Relaxed surfaces of ZrNiSn (F-43m)

Miller indices refer to the conventional cell with roughly a = 6.1 Å. A slab's termination, or an adsorbate's site, needn't be the most stable one. Unless it was free, the lattice is the bulk crystal's, which may come from another functional.

A (110) slab (7 Ni, 7 Sn and 7 Zr atoms), relaxed in r2SCAN+rVV10:
21
Lattice="4.3095 0 0 0 6.0945 0 0 0 27.9284" pbc="T T F"
Sn 0 3.041 7.394
Zr 0 0.007 7.576
Ni 2.155 1.504 7.65
Zr 2.155 3.029 9.627
Ni 0 4.606 9.638
Sn 2.155 6.067 9.684
Zr 0 0.015 11.815
Ni 2.155 1.523 11.815
Sn 0 3.058 11.801
Sn 2.155 0 13.964
Zr 2.155 3.049 13.964
Ni 0 4.578 13.964
Zr 0 0.015 16.113
Ni 2.155 1.523 16.113
Sn 0 3.058 16.127
Sn 2.155 6.067 18.244
Zr 2.155 3.029 18.302
Ni 0 4.606 18.29
Ni 2.155 1.504 20.279
Zr 0 0.007 20.353
Sn 0 3.041 20.534

A (110) slab (10 Ni, 10 Sn and 10 Zr atoms), relaxed in r2SCAN+rVV10 with the first 6 atoms held:
30
Lattice="4.3095 0 0 0 6.0945 0 0 0 34.3926" pbc="T T F"
Zr 0 0 16.119
Ni 2.155 1.524 16.119
Sn 0 3.047 16.119
Sn 2.155 0 18.274
Zr 2.155 3.047 18.274
Ni 0 4.571 18.274
Sn 0 3.033 7.397
Zr 0 0.001 7.576
Ni 2.155 1.498 7.649
Zr 2.155 3.026 9.629
Ni 0 4.602 9.639
Sn 2.155 6.064 9.684
Zr 0 0.01 11.815
Ni 2.155 1.518 11.816
Sn 0 3.053 11.802
Zr 2.155 3.046 13.962
Ni 0 4.572 13.964
Sn 2.155 6.093 13.969
Ni 2.155 1.525 20.428
Sn 0 3.045 20.423
Zr 0 6.093 20.43
Sn 2.155 0.006 22.591
Zr 2.155 3.058 22.577
Ni 0 4.566 22.576
Sn 0 3.017 24.708
Ni 2.155 1.555 24.753
Zr 0 6.074 24.764
Ni 0 4.545 26.743
Zr 2.155 3.048 26.817
Sn 2.155 6.08 26.995
